Relaxed point defects in TlPd5Si (P4/mmm)

Each is one defect in a periodic cell, named by the atoms that it adds and removes. Nearby atoms may have rearranged, and its site needn't be the most stable one. Unless it was free, the lattice is the bulk crystal's, which may come from another functional.

One Pd vacancy (Pd39Si8Tl8), relaxed in r2SCAN:
55
Lattice="0 -7.985 7.0255 -7.985 0 7.0255 -15.9701 -15.9701 14.0509" pbc="T T T"
Si -1.996 -1.996 3.513
Pd -1.99 -3.993 4.921
Pd -3.993 -1.99 4.921
Pd -5.989 -5.989 7.025
Pd -7.985 -9.988 9.13
Pd -3.993 -9.988 9.13
Pd -9.988 -7.985 9.13
Pd -5.989 -7.984 9.141
Pd -7.984 -5.989 9.141
Pd -9.988 -3.993 9.13
Si -9.981 -9.981 10.538
Si -5.989 -9.981 10.538
Si -9.981 -5.989 10.538
Pd -9.988 -11.978 11.946
Pd -5.989 -11.978 11.936
Pd -11.978 -9.988 11.946
Pd -7.985 -9.975 11.946
Pd -9.975 -7.985 11.946
Pd -5.989 -7.986 11.949
Pd -11.978 -5.989 11.936
Pd -7.986 -5.989 11.949
Tl -15.915 -15.915 14.051
Tl -12.032 -15.915 14.051
Pd -9.986 -13.974 14.051
Tl -15.915 -12.032 14.051
Tl -12.032 -12.032 14.051
Tl -7.99 -11.973 14.051
Pd -13.974 -9.986 14.051
Pd -9.981 -9.981 14.051
Tl -11.973 -7.99 14.051
Pd -15.97 -17.96 16.156
Pd -11.978 -17.96 16.156
Pd -17.96 -15.97 16.156
Pd -13.974 -15.971 16.152
Pd -15.971 -13.974 16.152
Pd -11.976 -13.974 16.152
Pd -17.96 -11.978 16.156
Pd -13.974 -11.976 16.152
Si -13.974 -17.966 17.564
Si -17.966 -13.974 17.564
Si -13.974 -13.974 17.553
Pd -13.974 -19.961 18.975
Pd -15.97 -17.973 18.972
Pd -17.973 -15.97 18.972
Pd -13.974 -15.969 18.961
Pd -19.961 -13.974 18.975
Pd -15.969 -13.974 18.961
Pd -17.962 -21.959 21.076
Tl -19.958 -19.958 21.076
Pd -21.959 -17.962 21.076
Pd -17.966 -17.966 21.076
Tl -15.975 -15.975 21.076
Pd -19.963 -21.959 23.192
Pd -21.959 -19.963 23.192
Si -21.959 -21.959 24.599

One Tl vacancy (Pd40Si8Tl7), relaxed in r2SCAN:
55
Lattice="0 -7.985 7.0255 -7.985 0 7.0255 -15.9701 -15.9701 14.0509" pbc="T T T"
Si -1.993 -1.993 3.494
Pd -1.992 -3.988 4.922
Pd -3.988 -1.992 4.922
Tl -7.985 -7.985 7.025
Tl -3.962 -7.985 7.025
Pd -5.997 -5.997 7.025
Pd -1.939 -6.046 7.025
Tl -7.985 -3.962 7.025
Tl -3.993 -3.993 7.025
Pd -6.046 -1.939 7.025
Pd -7.985 -9.979 9.149
Pd -3.997 -9.977 9.129
Pd -9.979 -7.985 9.149
Pd -5.991 -7.985 9.149
Pd -7.985 -5.991 9.149
Pd -9.977 -3.997 9.129
Si -9.978 -9.978 10.557
Si -5.992 -9.978 10.557
Si -9.978 -5.992 10.557
Pd -9.977 -11.982 11.947
Pd -5.993 -11.982 11.947
Pd -11.982 -9.977 11.947
Pd -11.982 -5.993 11.947
Pd -7.985 -9.95 11.959
Pd -9.95 -7.985 11.959
Pd -6.02 -7.985 11.959
Pd -7.985 -6.02 11.959
Tl -12.008 -15.97 14.051
Pd -14.031 -14.031 14.051
Pd -9.973 -13.982 14.051
Tl -15.97 -12.008 14.051
Tl -11.978 -11.978 14.051
Pd -13.982 -9.973 14.051
Pd -9.924 -9.924 14.051
Pd -15.97 -17.935 16.143
Pd -17.935 -15.97 16.143
Pd -14.005 -15.97 16.143
Pd -15.97 -14.005 16.143
Pd -11.973 -17.962 16.154
Pd -11.973 -13.978 16.154
Pd -17.962 -11.973 16.154
Pd -13.978 -11.973 16.154
Si -13.978 -17.963 17.545
Si -17.963 -13.978 17.545
Si -13.978 -13.978 17.545
Pd -13.978 -19.958 18.973
Pd -15.97 -17.964 18.953
Pd -17.964 -15.97 18.953
Pd -13.976 -15.97 18.953
Pd -19.958 -13.978 18.973
Pd -15.97 -13.976 18.953
Pd -17.958 -17.958 21.076
Pd -19.967 -21.963 23.18
Pd -21.963 -19.967 23.18
Si -21.963 -21.963 24.608

One Si vacancy (Pd40Si7Tl8), relaxed in r2SCAN:
55
Lattice="0 -7.985 7.0255 -7.985 0 7.0255 -15.9701 -15.9701 14.0509" pbc="T T T"
Si -1.996 -1.996 3.513
Pd -1.993 -3.993 4.914
Pd -3.993 -1.993 4.914
Pd -5.989 -5.989 7.003
Pd -1.996 -5.989 7.025
Tl -4.003 -4.003 7.004
Pd -5.989 -1.996 7.025
Pd -7.984 -9.978 9.137
Pd -3.993 -9.978 9.137
Pd -9.978 -7.984 9.137
Pd -5.989 -7.987 9.143
Pd -7.987 -5.989 9.143
Pd -9.978 -3.993 9.137
Si -9.981 -9.981 10.538
Si -5.989 -10.012 10.538
Si -10.012 -5.989 10.538
Si -5.989 -5.989 10.538
Pd -9.984 -11.978 11.939
Pd -5.989 -11.999 11.919
Pd -11.978 -9.984 11.939
Pd -7.984 -9.978 11.939
Pd -9.978 -7.984 11.939
Pd -5.989 -7.987 11.934
Pd -11.999 -5.989 11.919
Pd -7.987 -5.989 11.934
Tl -7.975 -11.988 14.03
Tl -11.988 -7.975 14.03
Tl -15.96 -15.96 14.072
Tl -11.988 -15.96 14.072
Pd -13.974 -13.974 14.073
Pd -9.981 -13.974 14.051
Tl -15.96 -11.988 14.072
Tl -11.988 -11.988 14.072
Pd -13.974 -9.981 14.051
Pd -9.981 -9.981 14.051
Pd -15.969 -17.969 16.163
Pd -11.978 -17.969 16.163
Pd -17.969 -15.969 16.163
Pd -13.974 -15.949 16.183
Pd -15.949 -13.974 16.183
Pd -11.999 -13.974 16.183
Pd -17.969 -11.978 16.163
Pd -13.974 -11.999 16.183
Si -13.974 -17.935 17.564
Si -17.935 -13.974 17.564
Pd -13.974 -15.949 18.944
Pd -15.949 -13.974 18.944
Pd -13.974 -19.96 18.959
Pd -15.969 -17.969 18.965
Pd -17.969 -15.969 18.965
Pd -19.96 -13.974 18.959
Pd -17.966 -17.966 21.076
Tl -15.96 -15.96 21.055
Pd -19.96 -21.959 23.194
Pd -21.959 -19.96 23.194
